Relaxed structures: P-3m1 Ni2In3(01-11) on P6/mmm MgB2(10-10)

3 cells of Ni2In3(01-11) on 8 of MgB2(10-10), with [1-213] along [0001]; the film is strained by +4.0% and −3.2% in the plane and +0.2% along its normal. The learned potential PET-MAD placed the film on the substrate, for up to three pairs of terminations. DFT then relaxed up to 6 Å on each side of the interface, with the rest of the substrate held and the rest of the film rigid, and the same atoms of each slab alone.

The interface (80 B, 36 In, 40 Mg and 24 Ni atoms), relaxed in r2SCAN+rVV10:
180
Lattice="0 6.9829 0 -12.27 -3.4914 0 0 0 38.4" pbc="T T F"
Mg -10.744 0.003 7.001
Mg -7.676 0.003 7.001
Mg -4.609 0.003 7.001
Mg -1.541 0.003 7.001
Mg -10.744 3.494 7.001
Mg -7.676 3.494 7.001
Mg -4.609 3.494 7.001
Mg -1.541 3.494 7.001
B -9.204 -1.747 7.931
B -9.204 1.744 7.931
B -6.137 1.744 7.931
B -3.069 1.744 7.931
B -0.002 1.744 7.931
B -6.137 5.236 7.931
B -3.069 5.236 7.931
B -0.002 5.236 7.931
B -10.739 -1.745 8.695
B -7.671 -1.745 8.695
B -10.739 1.746 8.695
B -7.671 1.747 8.695
B -4.604 1.746 8.695
B -1.537 1.746 8.695
B -4.604 5.238 8.695
B -1.537 5.238 8.695
Mg -9.204 0 9.64
Mg -6.137 0 9.64
Mg -3.069 0 9.64
Mg -0.002 0 9.64
Mg -9.204 3.492 9.64
Mg -6.137 3.492 9.64
Mg -3.069 3.492 9.64
Mg -0.002 3.492 9.64
B -10.737 -1.744 10.494
B -7.67 -1.744 10.494
B -10.737 1.747 10.494
B -7.67 1.747 10.494
B -4.602 1.747 10.494
B -1.535 1.747 10.494
B -4.602 5.239 10.494
B -1.535 5.239 10.494
B -9.204 -1.744 11.351
B -6.136 -1.744 11.351
B -9.204 1.747 11.351
B -6.136 1.747 11.351
B -3.069 1.747 11.351
B -0.001 1.747 11.351
B -3.069 5.238 11.351
B -0.001 5.238 11.351
Mg -10.736 0 12.236
Mg -7.669 0 12.236
Mg -4.601 0 12.236
Mg -1.534 0 12.236
Mg -10.736 3.491 12.236
Mg -7.669 3.491 12.236
Mg -4.601 3.491 12.236
Mg -1.534 3.491 12.236
B -9.203 -1.746 13.122
B -6.135 -1.746 13.122
B -9.203 1.746 13.122
B -6.135 1.746 13.122
B -3.067 1.746 13.122
B 0 1.746 13.122
B -3.067 5.237 13.122
B 0 5.237 13.122
B -10.736 -1.746 14.007
B -7.669 -1.746 14.007
B -10.736 1.746 14.007
B -7.669 1.746 14.007
B -4.601 1.746 14.007
B -1.534 1.746 14.007
B -4.601 5.237 14.007
B -1.534 5.237 14.007
Mg -12.258 -3.474 14.876
Mg -12.26 0.017 14.889
Mg -9.203 0.015 14.902
Mg -6.14 0.005 14.883
Mg -3.071 0.011 14.867
Mg -9.2 3.499 14.903
Mg -6.143 3.495 14.882
Mg -3.064 3.509 14.88
B -10.732 -1.702 15.809
B -7.674 -1.744 15.801
B -10.729 1.77 15.81
B -7.663 1.75 15.801
B -4.601 1.77 15.759
B -1.526 1.79 15.763
B -4.596 5.245 15.797
B -1.539 5.248 15.796
B -12.262 1.761 16.648
B -3.069 1.815 16.57
B -3.075 5.244 16.636
B -9.213 -1.705 16.664
B -9.19 1.777 16.676
B -6.115 1.764 16.652
B -0.014 1.813 16.664
B -6.138 5.229 16.666
Mg -1.499 0.064 17.39
Mg -7.675 0 17.519
Mg -4.588 0.018 17.456
Mg -4.632 3.515 17.528
Mg -10.725 3.591 17.532
Mg -7.64 3.462 17.564
Mg -1.531 3.583 17.603
Mg -10.746 0.063 17.656
B -3.058 1.823 18.321
B -9.202 -1.704 18.502
B -6.133 -1.671 18.476
B -9.155 1.733 18.53
B -6.093 1.662 18.516
B -12.253 1.878 18.458
B -0.012 1.868 18.517
B -3.079 5.325 18.52
B -4.512 1.663 19.112
B -1.587 1.704 19.061
B -7.661 -1.756 19.165
B -7.609 1.562 19.196
B -10.676 2.023 19.179
B -1.552 5.548 19.154
B -10.767 -1.73 19.28
B -4.615 5.468 19.274
Ni -2.883 0.161 19.587
In -3.676 3.609 20.34
Ni -10.614 3.681 20.547
Ni -6.218 5.04 20.553
In -8.03 3.202 20.719
In -12.227 1.585 20.834
In -9.03 -0.85 20.958
In -4.996 0.222 21.116
In -0.753 1.063 21.183
Ni -7.369 0.88 21.91
Ni -3.17 1.779 22.033
Ni -11.343 -0.573 22.059
In -9.835 1.755 22.423
In -5.694 3.016 22.424
In -1.739 3.922 22.496
In -6.678 -1.329 23.284
In -10.681 -2.592 23.416
In -2.587 -0.286 23.436
Ni -5.131 0.79 23.744
Ni -9.172 -0.399 23.771
Ni -0.976 1.825 23.823
In -7.566 1.547 24.442
In -11.653 0.327 24.466
In -3.473 2.627 24.497
Ni -10.051 2.328 25.043
Ni -5.946 3.513 25.033
Ni -1.895 4.658 25.039
In -8.472 4.551 25.388
In -4.487 5.694 25.395
In -0.331 6.838 25.414
In -9.402 0.213 26.523
In -5.312 1.377 26.523
In -1.222 2.541 26.523
Ni -11.97 1.249 26.87
Ni -7.88 2.413 26.87
Ni -3.79 3.577 26.87
In -10.345 3.183 27.503
In -6.255 4.347 27.503
In -2.165 5.511 27.503
Ni -8.728 -1.834 28.092
Ni -4.638 -0.67 28.092
Ni -0.548 0.493 28.092
In -11.28 -0.831 28.464
In -7.19 0.333 28.464
In -3.1 1.496 28.464
In -12.187 1.907 29.585
In -8.097 3.07 29.585
In -4.007 4.234 29.585
Ni -10.653 -2.898 29.952
Ni -6.563 -1.734 29.952
Ni -2.473 -0.57 29.952
In -8.984 -1.141 30.826
In -4.894 0.023 30.826
In -0.804 1.187 30.826
Ni -11.491 -0.256 30.954
Ni -7.401 0.908 30.954
Ni -3.311 2.072 30.954
In -9.893 1.747 31.457
In -5.803 2.911 31.457
In -1.714 4.075 31.457

The strained slab of P-3m1 Ni2In3(01-11) alone (36 In and 24 Ni atoms), relaxed in r2SCAN+rVV10:
60
Lattice="0 6.9829 0 -12.27 -3.4914 0 0 0 24" pbc="T T F"
In -12.158 2.19 6.557
In -8.068 3.353 6.558
In -3.978 4.517 6.558
Ni -10.572 -2.759 7.007
Ni -6.482 -1.596 7.007
Ni -2.392 -0.431 7.007
In -8.983 -0.73 7.136
In -4.893 0.435 7.136
In -0.803 1.599 7.135
Ni -11.401 -0.139 8.002
Ni -7.311 1.025 8.002
Ni -3.221 2.189 8.002
In -9.871 2.045 8.38
In -5.781 3.209 8.38
In -1.691 4.373 8.38
In -10.78 -2.205 9.501
In -6.689 -1.041 9.502
In -2.599 0.123 9.501
Ni -9.24 -0.028 9.861
Ni -5.15 1.136 9.861
Ni -1.06 2.3 9.861
In -11.705 0.745 10.445
In -7.615 1.91 10.445
In -3.525 3.073 10.445
Ni -10.08 2.674 11.097
Ni -5.99 3.838 11.098
Ni -1.9 5.002 11.097
In -8.556 -2.109 11.44
In -4.466 -0.945 11.44
In -0.376 0.218 11.44
In -9.441 0.569 12.559
In -5.351 1.733 12.559
In -1.261 2.897 12.559
Ni -12.008 1.606 12.905
Ni -7.918 2.769 12.905
Ni -3.828 3.933 12.905
In -10.383 3.54 13.539
In -6.293 4.703 13.539
In -2.203 5.867 13.539
Ni -8.766 -1.478 14.128
Ni -4.676 -0.314 14.128
Ni -0.586 0.85 14.128
In -11.318 -0.475 14.499
In -7.228 0.689 14.499
In -3.138 1.853 14.499
In -12.225 2.263 15.621
In -8.135 3.426 15.621
In -4.045 4.59 15.621
Ni -10.692 -2.542 15.987
Ni -6.602 -1.378 15.987
Ni -2.512 -0.214 15.987
In -9.022 -0.785 16.861
In -4.932 0.379 16.861
In -0.842 1.543 16.861
Ni -11.529 0.1 16.989
Ni -7.439 1.264 16.989
Ni -3.349 2.428 16.989
In -9.932 2.103 17.492
In -5.842 3.267 17.492
In -1.752 4.431 17.492

The interface (80 B, 36 In, 40 Mg and 24 Ni atoms), relaxed in r2SCAN+rVV10:
180
Lattice="0 6.9829 0 -12.27 -3.4914 0 0 0 38.4" pbc="T T F"
B -9.207 -1.743 6.799
B -6.139 -1.743 6.799
B -9.207 1.748 6.799
B -6.139 1.748 6.799
B -3.072 1.748 6.799
B -0.004 1.748 6.799
B -3.072 5.24 6.799
B -0.004 5.24 6.799
B -10.742 -1.743 7.281
B -7.674 -1.743 7.281
B -10.742 1.748 7.281
B -7.674 1.748 7.281
B -4.607 1.748 7.281
B -1.539 1.748 7.281
B -4.607 5.24 7.281
B -1.539 5.24 7.281
Mg -9.204 0.002 8.313
Mg -6.136 0.002 8.313
Mg -3.069 0.002 8.313
Mg -0.002 0.001 8.313
Mg -9.204 3.493 8.313
Mg -6.136 3.493 8.313
Mg -3.069 3.493 8.313
Mg -0.002 3.493 8.313
B -10.738 -1.746 9.148
B -7.67 -1.746 9.148
B -10.738 1.746 9.148
B -7.67 1.746 9.148
B -4.603 1.746 9.148
B -1.535 1.746 9.148
B -4.603 5.237 9.148
B -1.535 5.237 9.148
B -9.205 -1.745 10.002
B -6.137 -1.745 10.002
B -9.205 1.747 10.002
B -6.137 1.746 10.002
B -3.07 1.746 10.002
B -0.002 1.746 10.002
B -3.07 5.238 10.002
B -0.002 5.238 10.002
Mg -10.739 0 10.909
Mg -7.671 0 10.909
Mg -4.604 0 10.909
Mg -1.536 0 10.909
Mg -10.739 3.491 10.909
Mg -7.671 3.491 10.909
Mg -4.604 3.491 10.909
Mg -1.536 3.491 10.909
B -9.203 -1.746 11.761
B -6.135 -1.746 11.761
B -9.203 1.746 11.761
B -6.135 1.746 11.761
B -3.067 1.746 11.761
B 0 1.746 11.761
B -3.067 5.237 11.761
B 0 5.237 11.761
B -10.736 -1.746 12.646
B -7.669 -1.746 12.646
B -10.736 1.746 12.646
B -7.669 1.746 12.646
B -4.601 1.746 12.646
B -1.534 1.746 12.646
B -4.601 5.237 12.646
B -1.534 5.237 12.646
Mg -9.203 0 13.532
Mg -6.135 0 13.532
Mg -3.067 0 13.532
Mg 0 0 13.532
Mg -9.203 3.491 13.532
Mg -6.135 3.491 13.532
Mg -3.067 3.491 13.532
Mg 0 3.491 13.532
B -10.738 -1.745 14.433
B -7.667 -1.747 14.427
B -10.736 1.749 14.412
B -7.67 1.749 14.427
B -4.601 1.741 14.43
B -1.536 1.749 14.438
B -4.603 5.233 14.428
B -1.531 5.239 14.431
B -9.209 -1.745 15.278
B -6.136 -1.746 15.3
B -6.13 1.739 15.262
B -3.072 1.745 15.259
B -12.266 1.754 15.311
B -9.204 1.752 15.297
B -0.002 1.763 15.258
B -3.062 5.24 15.305
Mg -4.6 3.504 16.144
Mg -7.672 -0.005 16.158
Mg -4.598 -0.034 16.153
Mg -1.528 -0.017 16.174
Mg -10.743 0.055 16.154
Mg -10.724 3.459 16.168
Mg -7.698 3.502 16.183
Mg -1.521 3.527 16.18
B -9.202 -1.731 17.098
B -6.135 1.736 17.113
B -3.069 1.746 17.148
B -12.259 1.764 17.142
B -9.201 1.766 17.095
B -0.016 1.799 17.107
B -6.144 5.226 17.114
B -3.057 5.229 17.163
B -10.76 -1.715 17.752
B -4.606 1.729 17.756
B -7.673 1.752 17.848
B -1.537 1.776 17.83
B -4.599 5.19 17.877
B -1.512 5.244 17.916
B -7.675 -1.728 17.962
B -10.705 1.767 18.001
Mg -9.239 -0.068 18.714
Mg -6.197 3.487 18.738
Mg -12.206 -3.379 18.758
Mg -6.126 -0.038 18.779
Mg -3.063 0.03 18.853
Mg -3.061 3.436 18.862
Mg -12.246 -0.089 18.975
Mg -9.397 3.903 19.05
Ni -10.703 1.661 20.115
In -8.05 1.905 20.214
Ni -7.558 -1.675 20.357
In -1.104 5.55 20.644
In -4.842 4.844 20.692
In -1.724 1.825 21.218
In -9.953 -0.807 21.365
Ni -3.349 -0.13 21.378
In -5.874 0.464 21.632
Ni -4.17 2.415 22.118
Ni -0.046 3.595 22.073
In -6.837 3.449 22.439
Ni -8.382 1.122 22.458
In -10.81 2.362 22.55
In -2.745 4.645 22.71
In -11.793 -2.009 23.543
In -7.727 -0.999 23.613
In -3.623 0.419 23.828
Ni -10.239 0.116 23.982
Ni -2.007 2.482 23.961
Ni -6.217 1.342 24.071
In -4.551 3.273 24.602
In -0.411 4.412 24.612
In -8.656 2.103 24.715
Ni -11.121 2.901 25.207
Ni -6.997 4.021 25.214
Ni -2.912 5.215 25.299
In -9.606 -1.902 25.631
In -5.525 -0.759 25.631
In -1.337 0.444 25.622
In -10.461 0.761 26.735
In -6.371 1.924 26.735
In -2.281 3.088 26.735
Ni -8.939 2.961 27.081
Ni -4.849 4.125 27.081
Ni -0.758 5.288 27.081
In -11.404 3.731 27.715
In -7.314 4.895 27.715
In -3.224 6.059 27.715
Ni -9.787 -1.286 28.303
Ni -5.697 -0.123 28.303
Ni -1.607 1.041 28.303
In -8.249 0.88 28.675
In -4.159 2.044 28.675
In -0.069 3.208 28.675
In -9.156 3.618 29.797
In -5.066 4.782 29.797
In -0.976 5.946 29.797
Ni -11.712 -2.35 30.163
Ni -7.622 -1.186 30.163
Ni -3.532 -0.023 30.163
In -10.043 -0.593 31.037
In -5.953 0.571 31.037
In -1.863 1.735 31.037
Ni -8.46 1.456 31.165
Ni -4.37 2.619 31.165
Ni -0.28 3.783 31.165
In -10.952 2.295 31.668
In -6.862 3.459 31.668
In -2.772 4.622 31.668

The slab of P6/mmm MgB2(10-10) alone (80 B and 40 Mg atoms), relaxed in r2SCAN+rVV10:
120
Lattice="0 6.9829 0 -12.27 -3.4914 0 0 0 25.6" pbc="T T F"
B -9.207 -1.743 6.819
B -6.139 -1.743 6.819
B -9.207 1.748 6.819
B -6.139 1.748 6.819
B -3.072 1.748 6.819
B -0.004 1.748 6.819
B -3.072 5.24 6.819
B -0.004 5.24 6.819
B -10.742 -1.743 7.301
B -7.674 -1.743 7.301
B -10.742 1.748 7.301
B -7.674 1.748 7.301
B -4.607 1.748 7.301
B -1.539 1.748 7.301
B -4.607 5.24 7.301
B -1.539 5.24 7.301
Mg -9.204 0.002 8.334
Mg -6.136 0.002 8.334
Mg -3.069 0.002 8.334
Mg -0.002 0.001 8.334
Mg -9.204 3.493 8.334
Mg -6.136 3.493 8.334
Mg -3.069 3.493 8.334
Mg -0.002 3.493 8.334
B -10.738 -1.746 9.168
B -7.67 -1.746 9.168
B -10.738 1.746 9.168
B -7.67 1.746 9.168
B -4.603 1.746 9.168
B -1.535 1.746 9.168
B -4.603 5.237 9.168
B -1.535 5.237 9.168
B -9.205 -1.745 10.022
B -6.137 -1.745 10.022
B -9.205 1.747 10.022
B -6.137 1.746 10.022
B -3.07 1.746 10.022
B -0.002 1.746 10.022
B -3.07 5.238 10.022
B -0.002 5.238 10.022
Mg -10.739 0 10.929
Mg -7.671 0 10.929
Mg -4.604 0 10.929
Mg -1.536 0 10.929
Mg -10.739 3.491 10.929
Mg -7.671 3.491 10.929
Mg -4.604 3.491 10.929
Mg -1.536 3.491 10.929
B -9.203 -1.746 11.781
B -6.135 -1.746 11.781
B -9.203 1.746 11.781
B -6.135 1.746 11.781
B -3.067 1.746 11.781
B 0 1.746 11.781
B -3.067 5.237 11.781
B 0 5.237 11.781
B -10.736 -1.746 12.666
B -7.669 -1.746 12.666
B -10.736 1.746 12.666
B -7.669 1.746 12.666
B -4.601 1.746 12.666
B -1.534 1.746 12.666
B -4.601 5.237 12.666
B -1.534 5.237 12.666
Mg -9.203 0 13.552
Mg -6.135 0 13.552
Mg -3.067 0 13.552
Mg 0 0 13.552
Mg -9.203 3.491 13.552
Mg -6.135 3.491 13.552
Mg -3.067 3.491 13.552
Mg 0 3.491 13.552
B -10.736 -1.746 14.449
B -7.669 -1.746 14.449
B -10.736 1.746 14.449
B -7.669 1.746 14.449
B -4.601 1.746 14.449
B -1.534 1.746 14.449
B -4.601 5.237 14.449
B -1.534 5.237 14.449
B -9.203 -1.746 15.316
B -6.135 -1.746 15.316
B -9.203 1.745 15.316
B -6.135 1.745 15.316
B -3.068 1.745 15.316
B 0 1.745 15.316
B -3.068 5.237 15.316
B 0 5.237 15.316
Mg -10.736 -0.001 16.202
Mg -7.669 -0.001 16.202
Mg -4.601 -0.001 16.202
Mg -1.534 -0.001 16.202
Mg -10.736 3.491 16.202
Mg -7.669 3.491 16.202
Mg -4.601 3.491 16.202
Mg -1.534 3.491 16.202
B -9.202 -1.746 17.138
B -6.135 -1.746 17.138
B -9.202 1.745 17.138
B -6.135 1.745 17.138
B -3.067 1.745 17.138
B 0 1.745 17.138
B -3.067 5.237 17.138
B 0 5.237 17.138
B -10.736 -1.746 17.899
B -7.669 -1.746 17.899
B -10.736 1.745 17.899
B -7.669 1.745 17.899
B -4.601 1.745 17.899
B -1.534 1.745 17.899
B -4.601 5.236 17.899
B -1.534 5.236 17.899
Mg -9.202 -0.001 18.902
Mg -6.135 0 18.902
Mg -3.067 -0.001 18.902
Mg 0 0 18.902
Mg -9.202 3.491 18.902
Mg -6.135 3.491 18.902
Mg -3.067 3.491 18.902
Mg 0 3.491 18.902
